Relaxed structures: I-43d Bi4Ge3O12(100) on Cm AlGa3N4(010) [wurtzite (11-20)]

1 cell of Bi4Ge3O12(100) on 2 of AlGa3N4(010), with [001] along [101]; the film is strained by +4.6% and −1.8% in the plane and −0.4% along its normal. The learned potential PET-MAD placed the film on the substrate, for up to three pairs of terminations. DFT then relaxed up to 6 Å on each side of the interface, with the rest of the substrate held and the rest of the film rigid, and the same atoms of each slab alone.

The strained slab of I-43d Bi4Ge3O12(100) alone (28 Bi, 21 Ge and 84 O atoms), relaxed in r2SCAN+rVV10:
133
Lattice="0.0009 10.2742 0 -10.9508 0 0 0 0 34.56" pbc="T T F"
O -3.387 2.267 7.163
O -3.101 5.047 8.161
Ge -3.871 3.413 8.349
Bi -3.069 0.432 8.527
O -0.996 0.872 8.603
O -5.535 3.83 8.707
O -0.45 6.519 8.821
Bi -0.656 2.852 8.949
O -9.498 2.694 9.239
Ge -2.061 6.009 9.262
O -3.462 2.293 9.735
O -7.118 7.754 9.711
O -5.239 10.269 9.738
Bi -5.726 5.612 9.846
O -7.778 5.017 9.883
O -3.058 7.302 9.883
Bi -9.566 6.712 10.024
O -1.806 4.694 10.38
Ge -8.747 3.648 10.473
Ge -6.17 8.992 10.477
O -2.555 10.135 10.71
O -0.801 2.39 11.087
Bi -5.415 1.859 11.284
O -9.888 4.779 11.297
Bi -9.136 0.418 11.429
O -7.982 2.508 11.545
O -5.306 4.265 11.608
O -9.522 8.362 11.638
O -7.102 10.063 11.564
Ge -1.855 1.113 11.704
O -5.153 8.076 11.656
Bi -3.002 8.088 11.882
O -0.522 6.67 12.208
Bi -1.21 4.612 12.35
O -3.227 5.936 12.53
O -3.3 1.774 12.565
O -0.618 0.291 12.663
Ge -4.64 5.051 13.054
Ge -10.184 7.532 13.054
O -8.848 0.44 13.517
O -6.02 1.818 13.488
O -6.034 5.847 13.758
O -8.8 6.68 13.76
Bi -8.39 4.557 13.909
Bi -6.446 7.97 13.909
Ge -7.418 1.126 14.323
O -3.917 4.101 14.342
O -10.918 8.424 14.345
O -10.553 4.42 14.356
O -4.283 8.102 14.357
Bi -0.179 0.27 14.751
Bi -3.709 1.982 14.751
O -1.545 2.426 14.904
O -2.341 10.097 14.905
O -8.183 2.413 15.239
O -6.653 10.113 15.24
Ge -0.569 3.693 15.637
Ge -3.316 8.83 15.638
O -8.182 4.977 16.036
O -6.651 7.552 16.037
O -1.544 4.96 16.37
O -2.34 7.563 16.371
Bi -3.707 5.405 16.525
Bi -0.177 7.118 16.524
O -10.553 2.965 16.919
O -3.917 3.286 16.934
O -10.919 9.238 16.932
O -4.282 9.558 16.919
Ge -7.418 6.265 16.952
Bi -8.39 2.834 17.366
Bi -6.445 9.695 17.368
O -8.803 0.71 17.516
O -6.035 1.544 17.518
O -6.076 5.535 17.832
O -8.759 6.994 17.832
Ge -4.68 2.401 18.246
Ge -10.155 10.124 18.243
O -3.283 5.532 18.657
O -0.599 6.991 18.657
O -0.559 0.71 18.971
O -3.325 1.543 18.974
Bi -0.971 2.833 19.123
Bi -2.914 9.694 19.122
Ge -1.942 6.263 19.537
O -9.759 2.965 19.57
O -5.443 3.287 19.559
O -9.392 9.238 19.555
O -5.077 9.557 19.57
Bi -5.654 5.407 19.965
Bi -9.184 7.119 19.965
O -7.817 4.96 20.119
O -7.02 7.563 20.118
O -1.177 4.976 20.454
O -2.708 7.55 20.452
Ge -8.823 3.697 20.839
Ge -6.054 8.838 20.852
O -2.446 10.06 21.205
O -1.228 2.461 21.285
Bi -5.651 1.959 21.603
O -7.873 2.477 21.636
O -6.997 10.076 21.652
Bi -9.207 0.163 21.777
O -5.382 4.146 22.041
O -9.775 4.415 22.139
O -5.108 8.24 22.233
Ge -1.862 1.141 22.294
O -9.145 8.266 22.279
Bi -1.028 4.571 22.544
O -3.259 5.893 22.611
Bi -2.695 8.037 22.552
O -3.651 1.451 22.703
O -0.466 0.024 22.823
O -0.565 6.775 22.772
Ge -4.576 5.01 23.37
Ge -10.053 7.422 23.577
O -6.039 2.103 23.723
Bi -7.847 4.442 23.84
O -8.811 0.588 23.869
O -1.591 1.99 23.977
O -5.979 5.828 24.074
Bi -6.318 8.249 24.168
O -8.987 6.222 24.297
O -3.701 4.025 24.498
Ge -7.362 1.314 24.641
Bi -3.666 1.956 24.737
Bi -0.13 0.243 24.912
O -4.341 8.052 24.888
O -10.559 8.472 24.854
O -2.323 9.831 25.031
O -6.454 10.204 25.238
O -8.028 2.787 25.353
Ge -3.412 8.962 26.061
O -3.592 9.038 27.678
